Relaxed structures from a DFT study of interstitial H in amorphous In-Ga-Zn oxide (In:Ga:Zn = 2:1:2)

They can include metastable forms and reference structures, such as a clean host or a free molecule. Learned potentials proposed many of the starting structures, and made any amorphous part.

A periodic cell (Ga14HIn28O91Zn28, charge +1), relaxed in HSE06:
162
Lattice="12.7584 0 0 0 12.7584 0 0 0 12.7584" pbc="T T T"
O 3.659 1.705 0.062
O 3.15 8.36 0.129
Zn 4.582 6.937 0.232
Zn 4.395 10.118 0.16
Zn 11.33 2.97 0.257
In 0.596 5.652 0.316
In 8.385 5.391 0.424
O 9.072 0.506 0.461
Ga 0.568 11.73 0.507
Zn 10.182 10.561 0.603
In 5.822 2.655 0.673
O 10.806 8.562 0.694
O 9.601 3.803 1.027
O 6.097 11.002 1.114
In 7.31 9.171 1.186
O 11.665 11.678 1.355
O 1.603 2.751 1.47
O 8.207 7.148 1.516
Zn 12.611 8.897 1.452
O 1.874 12.53 1.55
O 0.932 7.198 1.708
O 11.382 1.917 1.927
O 4.462 3.394 2.015
O 12.342 4.81 2.046
O 4.133 6.481 1.971
In 9.048 1.889 2.086
O 3.67 10.119 2.083
In 3.206 1.627 2.24
O 7.021 1.884 2.184
O 9.013 9.97 2.24
In 2.773 8.119 2.262
Ga 11.359 0.197 2.601
In 9.877 8.034 2.622
Zn 0.17 3.043 2.664
Zn 10.452 4.472 2.673
O 1.003 9.947 2.718
Ga 2.31 11.212 2.705
Ga 4.727 5.009 2.863
O 6.276 8.761 3.11
In 5.364 10.835 3.093
O 4.415 0.124 3.205
O 6.551 5.187 3.192
Zn 12.527 6.553 3.252
Zn 7.14 6.979 3.26
O 11.723 8.494 3.409
O 9.709 0.285 3.47
Zn 8.715 11.314 3.511
O 10.521 6.101 3.614
Zn 6.152 1.039 3.664
O 9.331 3.232 3.83
O 12.529 12.459 3.947
O 6.939 11.948 4.003
O 3.034 8.079 4.305
In 12.304 10.296 4.263
O 3.117 2.054 4.378
Zn 7.516 3.997 4.386
O 8.635 7.72 4.384
O 3.879 4.986 4.494
O 2.478 11.499 4.499
O 12.476 2.688 4.587
O 0.672 6.227 4.943
Ga 3.245 0.331 5.041
O 6.297 2.486 5.049
O 10.278 10.707 4.956
Zn 2.686 6.364 5.08
Zn 6.081 8.6 5.148
O 4.907 10.191 5.111
Ga 0.133 0.958 5.231
Ga 9.72 6.37 5.3
Zn 0.314 4.402 5.504
In 2.897 9.721 5.5
In 10.386 2.936 5.603
In 4.33 3.315 5.579
Zn 9.297 9.151 5.646
Zn 9.84 12.501 5.563
O 8.278 5.286 5.73
O 0.715 9.549 5.868
In 6.342 11.486 6.023
Zn 12.665 7.617 6.093
O 7.477 9.682 6.086
O 4.676 0.094 6.223
O 1.642 0.627 6.162
O 11.204 4.759 6.183
O 11.309 0.869 6.302
O 10.635 7.73 6.275
O 8.108 12.715 6.458
Zn 7.322 1.882 6.592
O 1.825 3.847 6.592
O 8.969 2.714 7.043
O 2.527 6.684 7.019
O 5.65 7.606 6.964
O 5.572 4.346 7.097
In 7.005 5.875 7.268
Zn 1.809 2.058 7.451
O 3.835 2.358 7.584
O 3.064 9.728 7.662
Ga 4.696 0.733 7.942
Ga 2.032 5.133 7.867
O 8.352 7.437 7.924
In 0.878 9.893 7.951
Ga 11.742 0.411 8.137
Zn 11.38 4.99 8.058
O 12.721 7.998 8.07
In 7.043 9.082 8.084
In 3.82 7.737 8.2
O 6.023 11.108 8.161
O 6.471 1.189 8.326
Zn 10.718 8.065 8.311
O 0.252 1.683 8.53
O 12.315 11.458 8.473
In 8.109 12.246 8.495
Ga 4.715 3.705 8.579
O 8.73 10.291 8.613
Zn 9.496 2.555 8.851
O 0.513 5.035 8.916
O 10.08 0.545 8.952
O 3.437 4.911 9.033
O 10.485 6.304 9.21
O 3.655 0.031 9.258
O 7.39 5.386 9.345
In 4.207 10.766 9.346
O 10.995 3.622 9.398
O 5.172 8.829 9.488
Zn 0.513 6.896 9.581
Ga 8.674 6.668 9.681
O 2.505 7.366 9.916
O 1.38 10.02 9.949
In 0.104 3.015 10.149
O 5.416 3.216 10.163
O 10.882 8.961 10.174
In 6.817 1.695 10.375
O 7.767 8.188 10.417
O 8.713 2.417 10.607
In 9.119 10.01 10.588
In 12.368 10.896 10.579
O 7.86 12.441 10.563
Zn 6.319 4.815 10.821
Zn 10.684 4.951 10.781
Zn 3.212 5.738 10.766
Ga 6.019 7.991 10.912
O 1.887 2.351 10.959
In 9.788 0.65 11.196
O 5.114 6.373 11.182
In 2.842 0.364 11.277
O 3.808 11.171 11.393
O 10.576 11.438 11.399
O 11.676 1.626 11.528
O 0.162 7.136 11.531
In 1.744 8.685 11.481
O 9.445 6.195 11.569
O 0.769 12.528 11.607
H 12.389 0.938 11.675
Zn 11.003 7.746 11.715
O 12.199 4.297 11.883
O 6.156 1.069 12.19
O 2.435 4.915 12.329
O 8.339 10.316 12.453
Ga 2.403 3.081 12.574
O 5.796 8.565 12.625
O 0.463 9.989 12.59
O 6.709 4.381 12.651
In 7.321 12.217 12.728

A periodic cell (Ga14HIn28O91Zn28, charge +1), relaxed in r2SCAN:
162
Lattice="12.7584 0 0 0 12.7584 0 0 0 12.7584" pbc="T T T"
O 3.684 1.75 0.089
O 3.171 8.355 0.111
Zn 11.317 2.887 0.201
Zn 4.586 6.898 0.209
Zn 4.414 10.107 0.16
In 0.583 5.659 0.306
In 8.368 5.378 0.436
O 9.091 0.499 0.469
In 5.785 2.627 0.646
Zn 10.169 10.566 0.608
Ga 0.548 11.693 0.551
O 10.802 8.56 0.684
O 9.607 3.791 1.01
O 6.09 10.995 1.111
In 7.312 9.155 1.194
Zn 12.604 8.886 1.436
O 11.646 11.675 1.375
O 1.588 2.767 1.464
O 8.206 7.143 1.532
O 1.9 12.534 1.5
O 0.939 7.212 1.696
O 11.378 1.935 1.944
O 4.148 6.474 1.955
O 6.996 1.813 2.135
In 9.036 1.894 2.082
O 4.478 3.384 2.058
O 12.353 4.837 2.063
O 3.679 10.116 2.077
In 2.787 8.119 2.241
In 3.187 1.649 2.266
O 9.024 9.971 2.253
Ga 11.356 0.217 2.611
Zn 10.455 4.475 2.644
In 9.888 8.023 2.63
O 0.992 9.996 2.649
Zn 0.151 3.062 2.66
Ga 2.336 11.233 2.692
Ga 4.75 5.013 2.862
O 6.277 8.75 3.12
In 5.375 10.827 3.099
O 4.393 0.118 3.221
O 6.581 5.182 3.169
Zn 12.537 6.555 3.247
Zn 7.155 6.974 3.296
O 11.751 8.491 3.4
O 9.706 0.292 3.487
Zn 8.72 11.317 3.518
O 10.531 6.091 3.612
Zn 6.14 1.036 3.656
O 9.319 3.238 3.817
O 12.56 12.485 3.933
O 6.945 11.957 3.997
In 12.322 10.313 4.244
O 3.046 8.072 4.286
O 3.067 2.056 4.394
Zn 7.517 3.991 4.384
O 8.648 7.712 4.402
O 3.9 5.008 4.496
O 2.458 11.492 4.497
O 12.48 2.705 4.593
O 0.677 6.23 4.939
Ga 3.232 0.323 5.049
O 6.286 2.484 5.025
O 10.296 10.711 4.954
Zn 2.684 6.364 5.06
O 4.921 10.181 5.119
Ga 0.149 0.973 5.237
Zn 6.099 8.582 5.15
Ga 9.754 6.348 5.315
Zn 0.316 4.41 5.496
In 2.911 9.708 5.499
In 10.383 2.937 5.6
In 4.306 3.318 5.582
Zn 9.318 9.154 5.644
Zn 9.845 12.508 5.552
O 8.289 5.27 5.715
O 0.731 9.536 5.851
In 6.355 11.49 6.027
Zn 12.688 7.616 6.103
O 7.496 9.68 6.075
O 4.673 0.097 6.222
O 1.643 0.613 6.194
O 11.192 4.792 6.173
O 11.311 0.877 6.295
O 10.66 7.738 6.266
O 8.119 12.735 6.44
Zn 7.315 1.901 6.572
O 1.848 3.852 6.571
O 8.954 2.735 7.047
O 2.495 6.717 6.988
O 5.668 7.6 6.954
O 5.604 4.312 7.088
In 7.023 5.864 7.257
Zn 1.808 2.071 7.467
O 3.821 2.367 7.603
O 3.083 9.725 7.663
Ga 2.027 5.153 7.848
Ga 4.706 0.747 7.938
O 8.391 7.426 7.908
In 0.898 9.909 7.938
Ga 11.739 0.402 8.128
Zn 11.402 4.997 8.055
O 12.718 8.018 8.081
In 7.067 9.079 8.086
In 3.834 7.702 8.199
O 6.049 11.106 8.168
O 6.484 1.2 8.306
Zn 10.706 8.08 8.291
O 0.261 1.662 8.531
O 12.273 11.432 8.457
In 8.147 12.259 8.483
Ga 4.726 3.718 8.58
O 8.781 10.287 8.577
O 10.082 0.565 8.943
Zn 9.475 2.577 8.853
O 0.519 5.044 8.901
O 3.486 4.996 8.98
O 10.517 6.32 9.221
O 3.688 0.038 9.269
O 7.403 5.378 9.346
In 4.206 10.756 9.338
O 10.988 3.632 9.38
O 5.169 8.821 9.491
Zn 0.486 6.89 9.582
Ga 8.693 6.663 9.677
O 2.493 7.37 9.908
O 1.403 10.076 9.947
In 0.046 2.92 10.206
O 5.391 3.208 10.178
O 10.881 8.971 10.176
In 6.827 1.684 10.363
O 7.77 8.202 10.384
In 12.288 10.774 10.547
O 8.707 2.45 10.615
In 9.09 10.045 10.583
O 7.907 12.425 10.564
Zn 6.333 4.801 10.816
Zn 10.68 4.936 10.789
Zn 3.204 5.741 10.751
Ga 6.027 7.982 10.908
O 1.919 2.322 10.958
In 9.857 0.688 11.209
O 5.117 6.359 11.16
In 2.963 0.399 11.293
O 3.799 11.17 11.41
O 10.569 11.43 11.431
O 11.714 1.599 11.546
O 0.151 7.158 11.523
In 1.762 8.696 11.461
H 0.106 0.584 11.609
O 9.437 6.199 11.566
O 0.759 12.542 11.618
Zn 10.976 7.724 11.711
O 12.196 4.301 11.889
O 6.1 1.017 12.146
O 2.447 4.928 12.316
O 8.332 10.303 12.466
Ga 2.391 3.098 12.571
O 5.801 8.545 12.625
O 0.446 9.998 12.556
O 6.677 4.374 12.653
In 7.334 12.221 12.735

A periodic cell (Ga14HIn28O91Zn28, charge +1), relaxed in HSE06:
162
Lattice="12.7584 0 0 0 12.7584 0 0 0 12.7584" pbc="T T T"
O 3.691 1.738 0.079
O 3.156 8.374 0.12
Zn 11.301 2.881 0.198
Zn 4.584 6.937 0.221
Zn 4.405 10.123 0.161
In 0.586 5.648 0.308
In 8.393 5.383 0.418
O 9.072 0.51 0.467
Ga 0.542 11.681 0.548
Zn 10.166 10.557 0.605
In 5.823 2.651 0.658
O 10.801 8.558 0.689
O 9.605 3.798 1.019
O 6.094 11.008 1.111
In 7.305 9.166 1.189
Zn 12.606 8.88 1.442
O 11.641 11.68 1.366
O 1.615 2.744 1.482
O 8.209 7.144 1.508
O 1.893 12.516 1.492
O 0.943 7.205 1.693
O 11.373 1.931 1.947
O 4.481 3.401 2.023
O 4.139 6.484 1.961
In 9.043 1.898 2.085
O 12.367 4.83 2.064
O 3.675 10.117 2.086
O 7.013 1.866 2.166
In 2.782 8.12 2.249
O 9.011 9.964 2.244
In 3.224 1.654 2.26
Ga 11.351 0.212 2.607
Zn 10.468 4.469 2.65
In 9.882 8.028 2.62
Zn 0.161 3.048 2.651
O 0.982 10.001 2.662
Ga 2.328 11.232 2.691
Ga 4.736 5.018 2.862
O 6.276 8.757 3.11
In 5.371 10.835 3.093
O 4.408 0.125 3.201
O 6.556 5.191 3.196
Zn 12.538 6.554 3.249
Zn 7.154 6.978 3.26
O 11.738 8.495 3.397
O 9.703 0.29 3.478
Zn 8.717 11.318 3.506
O 10.523 6.098 3.6
Zn 6.152 1.041 3.661
O 9.33 3.24 3.824
O 12.541 12.475 3.936
O 6.938 11.951 4
In 12.313 10.307 4.243
O 3.019 8.091 4.291
O 3.128 2.061 4.389
Zn 7.523 4.002 4.389
O 8.643 7.715 4.381
O 3.88 4.996 4.489
O 2.479 11.506 4.49
O 12.479 2.697 4.591
O 0.676 6.238 4.947
O 10.292 10.709 4.942
Ga 3.246 0.335 5.048
O 6.302 2.487 5.046
Zn 2.688 6.375 5.073
Zn 6.098 8.602 5.145
O 4.916 10.19 5.111
Ga 0.14 0.966 5.23
Ga 9.739 6.356 5.296
Zn 0.316 4.412 5.501
In 2.906 9.728 5.494
In 10.394 2.943 5.592
In 4.339 3.329 5.579
Zn 9.311 9.152 5.628
Zn 9.851 12.503 5.556
O 8.282 5.29 5.73
O 0.728 9.562 5.852
In 6.354 11.487 6.024
Zn 12.671 7.632 6.092
O 7.492 9.685 6.076
O 4.679 0.087 6.224
O 1.648 0.633 6.165
O 11.196 4.777 6.17
O 11.32 0.864 6.299
O 10.643 7.732 6.259
O 8.12 12.71 6.453
Zn 7.34 1.878 6.58
O 1.83 3.856 6.589
O 8.983 2.711 7.033
O 2.543 6.702 7.01
O 5.666 7.614 6.968
O 5.579 4.355 7.093
In 7.017 5.881 7.267
Zn 1.805 2.073 7.456
O 3.839 2.366 7.581
O 3.073 9.744 7.665
Ga 4.716 0.752 7.931
Ga 2.031 5.151 7.86
O 8.373 7.441 7.927
In 0.892 9.911 7.938
Ga 11.744 0.39 8.131
Zn 11.417 4.989 8.053
O 12.71 8.034 8.067
In 7.059 9.084 8.074
In 3.83 7.743 8.202
O 6.041 11.099 8.157
O 6.491 1.19 8.313
Zn 10.701 8.058 8.289
O 0.269 1.642 8.543
O 12.282 11.425 8.464
In 8.143 12.254 8.493
Ga 4.72 3.715 8.574
O 8.744 10.289 8.609
Zn 9.506 2.558 8.845
O 10.085 0.542 8.941
O 0.511 5.084 8.883
O 3.444 4.926 9.021
O 10.495 6.305 9.207
O 3.709 0.047 9.272
O 7.389 5.395 9.345
In 4.234 10.776 9.337
O 11.015 3.618 9.376
O 5.174 8.835 9.494
Zn 0.503 6.912 9.57
Ga 8.685 6.662 9.684
O 2.508 7.375 9.912
O 1.352 10.026 9.953
In 0.031 2.871 10.228
O 5.417 3.206 10.155
O 10.863 8.961 10.183
In 6.835 1.688 10.364
O 7.772 8.182 10.42
In 12.265 10.752 10.545
O 8.715 2.426 10.595
In 9.079 10.021 10.594
O 7.888 12.435 10.563
Zn 6.318 4.807 10.815
Zn 10.716 4.943 10.77
Zn 3.203 5.737 10.758
Ga 6.023 7.985 10.909
O 1.896 2.297 10.985
In 9.843 0.674 11.208
O 5.112 6.37 11.176
In 2.96 0.399 11.291
O 3.8 11.183 11.393
O 10.555 11.417 11.416
O 0.156 7.146 11.526
In 1.749 8.684 11.472
H 0.112 0.553 11.606
O 11.689 1.582 11.552
O 9.46 6.187 11.563
O 0.755 12.522 11.614
Zn 10.981 7.719 11.718
O 12.203 4.286 11.894
O 6.138 1.055 12.165
O 2.432 4.911 12.322
O 8.32 10.312 12.463
Ga 2.397 3.083 12.582
O 6.711 4.38 12.646
O 5.796 8.566 12.62
O 0.439 9.99 12.559
In 7.331 12.226 12.726

A periodic cell (Ga14HIn28O91Zn28, charge +1), relaxed in r2SCAN:
162
Lattice="12.7584 0 0 0 12.7584 0 0 0 12.7584" pbc="T T T"
In 7.342 12.271 0.003
O 3.72 1.814 0.131
O 3.165 8.369 0.107
Zn 4.576 6.899 0.237
Zn 4.42 10.133 0.176
Zn 11.311 3.01 0.253
In 0.554 5.688 0.29
O 9.149 0.5 0.445
In 8.342 5.395 0.471
Zn 10.23 10.595 0.581
Ga 0.662 11.744 0.631
In 5.792 2.646 0.658
O 10.836 8.602 0.697
O 9.576 3.791 1.027
O 6.125 11.022 1.129
In 7.348 9.198 1.173
O 11.692 11.73 1.332
Zn 12.638 8.929 1.425
O 1.628 2.822 1.496
O 8.231 7.187 1.523
O 1.949 12.614 1.647
O 0.935 7.227 1.691
O 11.395 1.95 1.926
O 12.325 4.832 2.024
O 4.153 6.48 1.986
O 7.009 1.698 2.077
In 9.046 1.885 2.081
O 4.539 3.384 2.132
O 3.702 10.127 2.098
In 2.79 8.133 2.235
O 9.053 10.01 2.247
In 3.209 1.672 2.31
Ga 11.377 0.228 2.607
In 9.907 8.07 2.632
O 1.002 10.06 2.633
Zn 0.166 3.075 2.658
Zn 10.44 4.482 2.656
Ga 2.392 11.251 2.761
Ga 4.792 5.034 2.892
O 6.306 8.775 3.132
In 5.412 10.818 3.12
O 6.635 5.205 3.152
Zn 12.541 6.57 3.238
O 4.408 0.113 3.277
Zn 7.168 7.014 3.282
O 11.78 8.512 3.386
O 9.73 0.305 3.489
Zn 8.737 11.327 3.537
O 10.536 6.113 3.581
Zn 6.166 1.035 3.666
O 9.318 3.242 3.815
O 12.559 12.481 3.943
O 6.965 11.958 4.027
O 3.017 8.086 4.28
In 12.334 10.317 4.26
O 3.106 2.076 4.431
Zn 7.537 4.036 4.422
O 8.659 7.742 4.396
O 3.968 5.048 4.541
O 12.514 2.688 4.571
O 2.465 11.495 4.563
O 0.693 6.216 4.916
O 6.32 2.505 5.009
O 10.304 10.719 4.976
Ga 3.271 0.333 5.075
Zn 2.693 6.369 5.052
O 4.932 10.175 5.138
Ga 0.184 0.968 5.234
Zn 6.13 8.591 5.19
Ga 9.758 6.366 5.274
Zn 0.36 4.39 5.479
In 2.916 9.698 5.524
In 10.405 2.909 5.575
In 4.359 3.336 5.602
Zn 9.853 12.508 5.582
O 8.319 5.3 5.741
Zn 9.323 9.162 5.675
O 0.714 9.524 5.872
O 11.245 4.738 6.133
Zn 12.726 7.607 6.109
O 7.507 9.694 6.104
In 6.356 11.491 6.057
O 1.67 0.633 6.205
O 10.708 7.718 6.188
O 4.707 0.129 6.255
O 11.342 0.884 6.302
O 8.12 0.012 6.44
Zn 7.324 1.928 6.574
O 1.888 3.864 6.575
O 8.976 2.746 7.035
O 2.452 6.753 6.98
O 5.707 7.622 7.038
O 5.711 4.327 7.104
In 7.12 5.91 7.345
Zn 1.863 2.081 7.476
O 3.875 2.405 7.625
O 3.047 9.718 7.648
Ga 2.051 5.172 7.846
O 8.496 7.509 7.905
Ga 4.731 0.761 7.98
Zn 11.408 4.867 8.011
In 0.877 9.881 7.969
Ga 11.783 0.453 8.131
O 12.646 8.033 8.129
In 7.081 9.117 8.141
In 3.807 7.703 8.215
Zn 10.625 7.917 8.189
O 6.017 11.116 8.201
O 6.513 1.23 8.338
O 8.799 10.375 8.547
O 12.388 11.508 8.513
In 8.115 12.301 8.486
O 0.34 1.663 8.573
Ga 4.783 3.772 8.578
Zn 9.503 2.545 8.83
O 10.123 0.568 8.948
O 0.558 4.993 8.917
O 3.548 5.077 8.943
O 10.525 6.125 9.146
O 3.657 0.081 9.28
O 11.055 3.515 9.372
O 7.48 5.555 9.426
In 4.091 10.78 9.374
Zn 0.376 6.842 9.598
O 4.969 8.86 9.561
Ga 8.805 6.887 9.77
O 2.392 7.344 9.897
O 1.564 10.139 9.941
O 10.267 8.446 10.144
In 0.17 3.034 10.172
O 5.457 3.29 10.179
O 7.573 8.348 10.28
In 6.88 1.765 10.382
O 8.79 2.468 10.629
In 9.102 10.095 10.55
In 12.654 11.21 10.628
O 7.945 12.46 10.578
Zn 10.569 4.846 10.717
Zn 3.189 5.76 10.741
Zn 6.377 4.9 10.82
Ga 5.907 8.043 10.92
O 1.992 2.425 10.97
In 9.865 0.635 11.183
O 5.073 6.383 11.184
In 3.008 0.458 11.342
O 10.712 11.373 11.308
O 0.096 7.195 11.531
In 1.739 8.682 11.452
O 3.878 11.256 11.463
O 11.732 1.64 11.568
O 9.427 6.156 11.599
H 12.473 1.007 11.803
Zn 10.916 7.675 11.784
O 0.924 12.665 11.768
O 12.168 4.323 11.857
O 6.115 1.057 12.126
O 2.437 4.986 12.333
O 8.4 10.369 12.462
Ga 2.425 3.158 12.609
O 0.522 10.063 12.557
O 6.66 4.398 12.661
O 5.794 8.56 12.669

A periodic cell (Ga14HIn28O91Zn28, charge +1), relaxed in HSE06:
162
Lattice="12.7584 0 0 0 12.7584 0 0 0 12.7584" pbc="T T T"
O 3.726 1.797 0.115
O 3.149 8.385 0.12
Zn 11.306 2.999 0.248
Zn 4.408 10.148 0.174
In 0.56 5.682 0.299
Zn 4.577 6.942 0.251
O 9.131 0.506 0.439
In 8.359 5.394 0.457
Zn 10.227 10.583 0.579
Ga 0.655 11.744 0.621
In 5.818 2.657 0.663
O 10.835 8.601 0.702
O 9.581 3.801 1.033
O 6.131 11.031 1.13
In 7.338 9.206 1.172
O 11.69 11.732 1.328
Zn 12.64 8.926 1.434
O 1.647 2.791 1.507
O 8.228 7.184 1.503
O 1.943 12.594 1.639
O 0.941 7.224 1.695
O 11.39 1.944 1.926
O 12.341 4.828 2.031
O 4.146 6.494 1.993
O 7.024 1.769 2.112
In 9.053 1.892 2.079
O 4.528 3.402 2.086
O 3.699 10.13 2.104
In 2.786 8.137 2.249
O 9.038 10.001 2.236
In 3.237 1.669 2.301
Ga 11.372 0.223 2.602
In 9.898 8.072 2.619
Zn 0.176 3.063 2.651
Zn 10.456 4.477 2.662
O 1.002 10.048 2.666
Ga 2.38 11.245 2.761
Ga 4.774 5.035 2.887
O 6.302 8.785 3.124
In 5.406 10.825 3.116
O 6.607 5.211 3.175
Zn 12.539 6.573 3.245
Zn 7.159 7.016 3.247
O 4.422 0.12 3.257
O 11.761 8.517 3.384
O 9.725 0.305 3.474
Zn 8.732 11.33 3.521
O 10.523 6.12 3.574
Zn 6.178 1.039 3.669
O 9.333 3.242 3.822
O 12.542 12.471 3.944
O 6.957 11.951 4.029
O 3.002 8.105 4.293
In 12.327 10.31 4.261
O 3.166 2.08 4.424
Zn 7.543 4.043 4.422
O 8.646 7.75 4.371
O 3.947 5.035 4.53
O 12.519 2.682 4.567
O 2.49 11.508 4.556
O 0.694 6.226 4.926
O 6.333 2.507 5.031
O 10.302 10.722 4.957
Ga 3.289 0.343 5.069
Zn 2.697 6.381 5.07
O 4.928 10.182 5.134
Ga 0.176 0.963 5.223
Zn 6.13 8.612 5.189
Ga 9.728 6.39 5.253
Zn 0.367 4.392 5.487
In 2.911 9.72 5.526
In 10.418 2.919 5.573
In 4.388 3.35 5.598
Zn 9.863 12.507 5.578
Zn 9.323 9.168 5.652
O 8.312 5.318 5.752
O 0.708 9.546 5.876
Zn 12.706 7.621 6.099
O 7.51 9.697 6.103
In 6.357 11.483 6.056
O 1.676 0.654 6.172
O 11.268 4.711 6.15
O 10.69 7.718 6.176
O 4.713 0.111 6.259
O 11.35 0.878 6.302
O 8.124 12.744 6.447
Zn 7.349 1.902 6.578
O 1.883 3.876 6.591
O 9.002 2.723 7.026
O 2.497 6.735 7.008
O 5.687 4.368 7.107
O 5.712 7.643 7.072
In 7.114 5.924 7.356
Zn 1.861 2.089 7.453
O 3.894 2.406 7.601
O 3.031 9.742 7.652
Ga 2.06 5.166 7.87
O 8.501 7.508 7.907
Ga 4.737 0.773 7.968
Zn 11.423 4.864 8.025
In 0.863 9.882 7.97
Ga 11.793 0.455 8.131
O 12.638 8.035 8.115
In 7.105 9.113 8.13
In 3.793 7.748 8.225
Zn 10.62 7.902 8.186
O 6.03 11.085 8.196
O 6.521 1.205 8.342
O 12.404 11.519 8.518
In 8.131 12.293 8.487
O 0.34 1.674 8.566
Ga 4.782 3.768 8.573
O 8.801 10.376 8.558
Zn 9.528 2.531 8.828
O 10.131 0.552 8.946
O 0.558 4.999 8.927
O 3.517 5.008 8.991
O 10.521 6.127 9.146
O 3.687 0.087 9.282
O 11.063 3.515 9.388
O 7.472 5.575 9.426
In 4.148 10.804 9.37
Zn 0.391 6.853 9.593
O 4.92 8.87 9.594
Ga 8.802 6.892 9.772
O 2.394 7.337 9.909
O 1.48 10.081 9.953
In 0.167 3.025 10.176
O 5.492 3.281 10.152
O 10.24 8.437 10.152
O 7.548 8.356 10.257
In 6.878 1.747 10.38
O 8.782 2.426 10.61
In 9.089 10.085 10.552
In 12.633 11.195 10.631
O 7.938 12.444 10.571
Zn 10.607 4.874 10.719
Zn 6.37 4.9 10.818
Zn 3.193 5.756 10.757
Ga 5.894 8.047 10.915
O 1.965 2.405 10.992
In 9.852 0.623 11.18
O 5.074 6.389 11.203
In 2.986 0.453 11.336
O 10.698 11.364 11.298
O 3.865 11.267 11.445
O 0.095 7.183 11.542
In 1.726 8.671 11.466
O 11.715 1.625 11.564
O 9.426 6.157 11.597
H 12.449 0.992 11.79
Zn 10.915 7.677 11.786
O 0.91 12.646 11.752
O 12.178 4.315 11.868
O 6.156 1.074 12.146
O 2.421 4.966 12.343
O 8.39 10.363 12.454
Ga 2.429 3.141 12.619
O 0.522 10.059 12.575
O 6.692 4.391 12.654
O 5.794 8.58 12.659
In 7.346 12.259 12.746

A periodic cell (Ga14HIn28O91Zn28, charge -1), relaxed in r2SCAN:
162
Lattice="12.7584 0 0 0 12.7584 0 0 0 12.7584" pbc="T T T"
O 3.712 1.831 0.143
O 3.142 8.359 0.091
Zn 4.409 10.119 0.132
Zn 11.214 2.884 0.196
Zn 4.563 6.897 0.218
In 0.515 5.662 0.294
O 9.103 0.459 0.442
In 8.281 5.372 0.531
Zn 10.236 10.614 0.535
In 5.776 2.639 0.646
Ga 0.664 11.844 0.552
O 10.829 8.605 0.673
O 9.538 3.759 1.032
In 7.354 9.21 1.116
O 6.084 11.054 1.052
O 11.712 11.745 1.299
Zn 12.63 8.951 1.407
O 1.614 2.808 1.496
O 8.205 7.187 1.52
O 0.914 7.223 1.67
O 1.898 12.63 1.696
O 11.35 1.936 1.967
O 4.17 6.489 1.981
O 6.983 1.674 2.058
In 9.021 1.851 2.076
O 4.536 3.37 2.138
O 12.333 4.83 2.057
O 3.661 10.14 2.062
In 2.766 8.132 2.213
O 9.101 10.04 2.187
In 3.197 1.667 2.308
Ga 11.366 0.2 2.601
Zn 0.135 3.051 2.633
Zn 10.44 4.443 2.631
In 9.886 8.058 2.583
O 0.995 9.989 2.697
Ga 2.332 11.224 2.757
Ga 4.83 5.033 2.862
O 6.702 5.142 2.978
O 6.375 8.917 2.962
In 5.394 10.833 3.051
Zn 12.529 6.563 3.239
O 4.402 0.112 3.268
Zn 7.084 7.032 3.348
O 11.751 8.481 3.362
O 9.71 0.265 3.48
Zn 8.691 11.299 3.492
O 10.524 6.066 3.566
Zn 6.152 1.027 3.66
O 9.297 3.206 3.81
O 12.533 12.436 3.948
O 6.943 11.948 4.019
O 8.699 7.755 4.337
O 2.962 8.075 4.255
In 12.3 10.264 4.274
O 3.092 2.058 4.427
Zn 7.529 4.053 4.374
O 3.967 5.026 4.496
O 12.514 2.659 4.559
O 2.471 11.471 4.561
O 0.701 6.194 4.911
H 6.012 6.956 4.883
O 6.307 2.505 4.988
Zn 6.097 8.533 5.05
O 10.281 10.689 4.983
Ga 3.257 0.314 5.062
Zn 2.719 6.361 5.052
O 4.927 10.111 5.091
Ga 0.167 0.941 5.218
Ga 9.731 6.366 5.233
Zn 0.357 4.367 5.46
In 2.907 9.664 5.527
Zn 9.819 12.488 5.545
In 10.389 2.899 5.564
In 4.338 3.334 5.582
Zn 9.298 9.132 5.649
O 8.312 5.283 5.729
O 0.697 9.497 5.879
In 6.33 11.417 6.04
O 11.264 4.685 6.148
Zn 12.736 7.565 6.125
O 7.447 9.6 6.069
O 4.696 0.083 6.236
O 1.655 0.628 6.195
O 10.717 7.683 6.151
O 11.317 0.858 6.273
O 8.085 12.724 6.414
Zn 7.309 1.898 6.539
O 1.899 3.863 6.555
O 8.959 2.703 7.018
O 2.455 6.769 6.976
O 5.685 4.308 7.083
In 7.095 5.897 7.349
Zn 1.821 2.092 7.473
O 3.851 2.394 7.592
O 5.689 7.522 7.585
O 3.022 9.713 7.646
Ga 2.011 5.187 7.83
Ga 4.711 0.763 7.938
O 8.552 7.457 7.888
Zn 11.455 4.799 8.032
In 0.854 9.851 7.976
Ga 11.741 0.417 8.096
O 12.606 8.018 8.134
In 7.106 9.058 8.122
Zn 10.601 7.843 8.155
O 6.01 11.04 8.197
O 6.494 1.198 8.302
In 3.735 7.689 8.351
O 8.804 10.352 8.509
O 12.359 11.483 8.492
In 8.099 12.276 8.464
O 0.314 1.599 8.562
Ga 4.737 3.777 8.551
Zn 9.489 2.538 8.819
O 10.08 0.537 8.902
O 0.527 5.003 8.865
O 3.496 5.055 8.943
O 3.644 0.095 9.241
O 10.568 6.079 9.174
O 11.061 3.457 9.381
O 7.545 5.471 9.411
In 4.072 10.805 9.378
Zn 0.271 6.786 9.619
Ga 8.811 6.84 9.775
O 4.652 8.897 9.836
O 2.281 7.272 9.932
O 1.528 10.123 9.942
O 5.423 3.287 10.142
O 10.188 8.366 10.148
O 7.5 8.323 10.222
In 6.848 1.769 10.339
In 0.049 2.74 10.326
In 9.1 10.067 10.514
O 7.929 12.453 10.549
O 8.737 2.463 10.591
In 12.67 11.292 10.616
Zn 10.583 4.795 10.739
Zn 6.375 4.894 10.783
Zn 3.143 5.708 10.75
O 2.022 2.443 10.94
Ga 5.845 8.039 10.898
In 9.855 0.629 11.173
O 5.045 6.349 11.161
In 3.08 0.489 11.327
O 10.705 11.324 11.274
In 1.69 8.668 11.452
O 3.954 11.325 11.46
O 11.604 1.578 11.612
O 9.398 6.099 11.625
O 0.037 7.179 11.552
O 1.08 12.63 11.695
Zn 10.856 7.619 11.8
O 12.157 4.273 11.892
O 6.073 1.067 12.078
O 2.424 4.98 12.372
O 8.383 10.361 12.408
Ga 2.39 3.148 12.605
O 6.641 4.367 12.618
O 0.535 10.093 12.583
O 5.783 8.532 12.655
In 7.303 12.268 12.697
